Relaxed structures: YSI

In YSI, every S atom was replaced by O, Se or Te. Each began in the structure of YSI, and the atoms and the lattice relaxed within its symmetry.

YSI (Pmmn), relaxed in optB88-vdW (VASP):
{"group": "Pmmn", "origin": 2, "cell": {"a": 4.176, "b": 5.357, "c": 9.114}, "sites": [["I", "2b", 0.25, 0.75, 0.3645], ["S", "2b", 0.25, 0.75, 0.9264], ["Y", "2a", 0.25, 0.25, 0.8779]]}

YSI (Pmmn), relaxed in r2SCAN+rVV10 (our DFT code):
{"group": "Pmmn", "origin": 2, "cell": {"a": 4.173, "b": 5.34, "c": 9.161}, "sites": [["I", "2b", 0.25, 0.75, 0.3624], ["S", "2b", 0.25, 0.75, 0.9285], ["Y", "2a", 0.25, 0.25, 0.8779]]}

YSI (Pmmn), relaxed in SCAN+rVV10 (VASP):
{"group": "Pmmn", "origin": 2, "cell": {"a": 4.175, "b": 5.334, "c": 9.226}, "sites": [["I", "2b", 0.25, 0.75, 0.3605], ["S", "2b", 0.25, 0.75, 0.9299], ["Y", "2a", 0.25, 0.25, 0.8783]]}

YSI (Pmmn), relaxed in rev-vdW-DF2 (CP2K):
{"group": "Pmmn", "origin": 2, "cell": {"a": 4.161, "b": 5.337, "c": 9.242}, "sites": [["I", "2b", 0.25, 0.75, 0.3617], ["S", "2b", 0.25, 0.75, 0.9293], ["Y", "2a", 0.25, 0.25, 0.8779]]}

YOI (Pmmn), unstable to distortion according to a learned potential, relaxed in HSE06+D3 (VASP):
{"group": "Pmmn", "origin": 2, "cell": {"a": 3.925, "b": 4.16, "c": 10.027}, "sites": [["I", "2b", 0.25, 0.75, 0.3305], ["O", "2b", 0.25, 0.75, 0.9809], ["Y", "2a", 0.25, 0.25, 0.8999]]}

YOI (Pmmn), unstable to distortion according to a learned potential, relaxed in rVV10 (our DFT code):
{"group": "Pmmn", "origin": 2, "cell": {"a": 3.978, "b": 4.192, "c": 9.747}, "sites": [["I", "2b", 0.25, 0.75, 0.3442], ["O", "2b", 0.25, 0.75, 0.98], ["Y", "2a", 0.25, 0.25, 0.8953]]}

YOI (Pmmn), unstable to distortion according to a learned potential, relaxed in r2SCAN+D3(BJ) (our DFT code):
{"group": "Pmmn", "origin": 2, "cell": {"a": 3.943, "b": 4.162, "c": 9.817}, "sites": [["I", "2b", 0.25, 0.75, 0.3383], ["O", "2b", 0.25, 0.75, 0.9807], ["Y", "2a", 0.25, 0.25, 0.8973]]}

YOI (Pmmn), unstable to distortion according to a learned potential, relaxed in r2SCAN+rVV10 (our DFT code):
{"group": "Pmmn", "origin": 2, "cell": {"a": 3.942, "b": 4.158, "c": 9.773}, "sites": [["I", "2b", 0.25, 0.75, 0.3398], ["O", "2b", 0.25, 0.75, 0.9807], ["Y", "2a", 0.25, 0.25, 0.8969]]}

YOI (Pmmn), unstable to distortion according to a learned potential, relaxed in SCAN+rVV10 (VASP):
{"group": "Pmmn", "origin": 2, "cell": {"a": 3.945, "b": 4.164, "c": 9.789}, "sites": [["I", "2b", 0.25, 0.75, 0.3386], ["O", "2b", 0.25, 0.75, 0.9804], ["Y", "2a", 0.25, 0.25, 0.8975]]}

YSeI (Pmmn), relaxed in rVV10 (our DFT code):
{"group": "Pmmn", "origin": 2, "cell": {"a": 4.258, "b": 5.693, "c": 8.711}, "sites": [["I", "2b", 0.25, 0.75, 0.3804], ["Se", "2b", 0.25, 0.75, 0.9044], ["Y", "2a", 0.25, 0.25, 0.8711]]}

YSeI (Pmmn), relaxed in r2SCAN+D3(BJ) (our DFT code):
{"group": "Pmmn", "origin": 2, "cell": {"a": 4.226, "b": 5.629, "c": 8.914}, "sites": [["I", "2b", 0.25, 0.75, 0.37], ["Se", "2b", 0.25, 0.75, 0.9103], ["Y", "2a", 0.25, 0.25, 0.8736]]}

YSeI (Pmmn), relaxed in r2SCAN+rVV10 (our DFT code):
{"group": "Pmmn", "origin": 2, "cell": {"a": 4.225, "b": 5.633, "c": 8.852}, "sites": [["I", "2b", 0.25, 0.75, 0.3721], ["Se", "2b", 0.25, 0.75, 0.9089], ["Y", "2a", 0.25, 0.25, 0.8732]]}

YSeI (Pmmn), relaxed in SCAN+rVV10 (VASP):
{"group": "Pmmn", "origin": 2, "cell": {"a": 4.229, "b": 5.633, "c": 8.91}, "sites": [["I", "2b", 0.25, 0.75, 0.3698], ["Se", "2b", 0.25, 0.75, 0.9099], ["Y", "2a", 0.25, 0.25, 0.874]]}

YTeI (Pmmn), relaxed in rVV10 (our DFT code):
{"group": "Pmmn", "origin": 2, "cell": {"a": 4.354, "b": 6.15, "c": 8.593}, "sites": [["I", "2b", 0.25, 0.75, 0.387], ["Te", "2b", 0.25, 0.75, 0.879], ["Y", "2a", 0.25, 0.25, 0.8633]]}

YTeI (Pmmn), relaxed in r2SCAN+D3(BJ) (our DFT code):
{"group": "Pmmn", "origin": 2, "cell": {"a": 4.33, "b": 6.1, "c": 8.689}, "sites": [["I", "2b", 0.25, 0.75, 0.3793], ["Te", "2b", 0.25, 0.75, 0.8832], ["Y", "2a", 0.25, 0.25, 0.8654]]}

YTeI (Pmmn), relaxed in optB88-vdW (VASP):
{"group": "Pmmn", "origin": 2, "cell": {"a": 4.33, "b": 6.117, "c": 8.654}, "sites": [["I", "2b", 0.25, 0.75, 0.3815], ["Te", "2b", 0.25, 0.75, 0.8802], ["Y", "2a", 0.25, 0.25, 0.8657]]}

YTeI (Pmmn), relaxed in r2SCAN+rVV10 (our DFT code):
{"group": "Pmmn", "origin": 2, "cell": {"a": 4.327, "b": 6.1, "c": 8.654}, "sites": [["I", "2b", 0.25, 0.75, 0.3806], ["Te", "2b", 0.25, 0.75, 0.8821], ["Y", "2a", 0.25, 0.25, 0.8652]]}

YTeI (Pmmn), relaxed in SCAN+rVV10 (VASP):
{"group": "Pmmn", "origin": 2, "cell": {"a": 4.338, "b": 6.101, "c": 8.708}, "sites": [["I", "2b", 0.25, 0.75, 0.3787], ["Te", "2b", 0.25, 0.75, 0.8838], ["Y", "2a", 0.25, 0.25, 0.8652]]}

YTeI (Pmmn), relaxed in rev-vdW-DF2 (CP2K):
{"group": "Pmmn", "origin": 2, "cell": {"a": 4.297, "b": 6.113, "c": 8.698}, "sites": [["I", "2b", 0.25, 0.75, 0.3793], ["Te", "2b", 0.25, 0.75, 0.8788], ["Y", "2a", 0.25, 0.25, 0.8689]]}

YSeI (Pmmn), held on the lattice of YSI, relaxed in HSE06+D3 (VASP):
{"group": "Pmmn", "origin": 2, "cell": {"a": 4.173, "b": 5.315, "c": 9.481}, "sites": [["I", "2b", 0.25, 0.75, 0.3631], ["Se", "2b", 0.25, 0.75, 0.9277], ["Y", "2a", 0.25, 0.25, 0.8664]]}

YSeI (Pmmn), held on the lattice of YSI, relaxed in rVV10 (our DFT code):
{"group": "Pmmn", "origin": 2, "cell": {"a": 4.202, "b": 5.379, "c": 9.027}, "sites": [["I", "2b", 0.25, 0.75, 0.3806], ["Se", "2b", 0.25, 0.75, 0.9168], ["Y", "2a", 0.25, 0.25, 0.8623]]}

YSeI (Pmmn), held on the lattice of YSI, relaxed in r2SCAN+D3(BJ) (our DFT code):
{"group": "Pmmn", "origin": 2, "cell": {"a": 4.174, "b": 5.335, "c": 9.225}, "sites": [["I", "2b", 0.25, 0.75, 0.3707], ["Se", "2b", 0.25, 0.75, 0.9221], ["Y", "2a", 0.25, 0.25, 0.8653]]}

YSeI (Pmmn), held on the lattice of YSI, relaxed in r2SCAN+rVV10 (our DFT code):
{"group": "Pmmn", "origin": 2, "cell": {"a": 4.173, "b": 5.341, "c": 9.161}, "sites": [["I", "2b", 0.25, 0.75, 0.3726], ["Se", "2b", 0.25, 0.75, 0.9208], ["Y", "2a", 0.25, 0.25, 0.865]]}

YSeI (Pmmn), held on the lattice of YSI, relaxed in SCAN+rVV10 (VASP):
{"group": "Pmmn", "origin": 2, "cell": {"a": 4.175, "b": 5.334, "c": 9.225}, "sites": [["I", "2b", 0.25, 0.75, 0.3713], ["Se", "2b", 0.25, 0.75, 0.9225], ["Y", "2a", 0.25, 0.25, 0.8648]]}
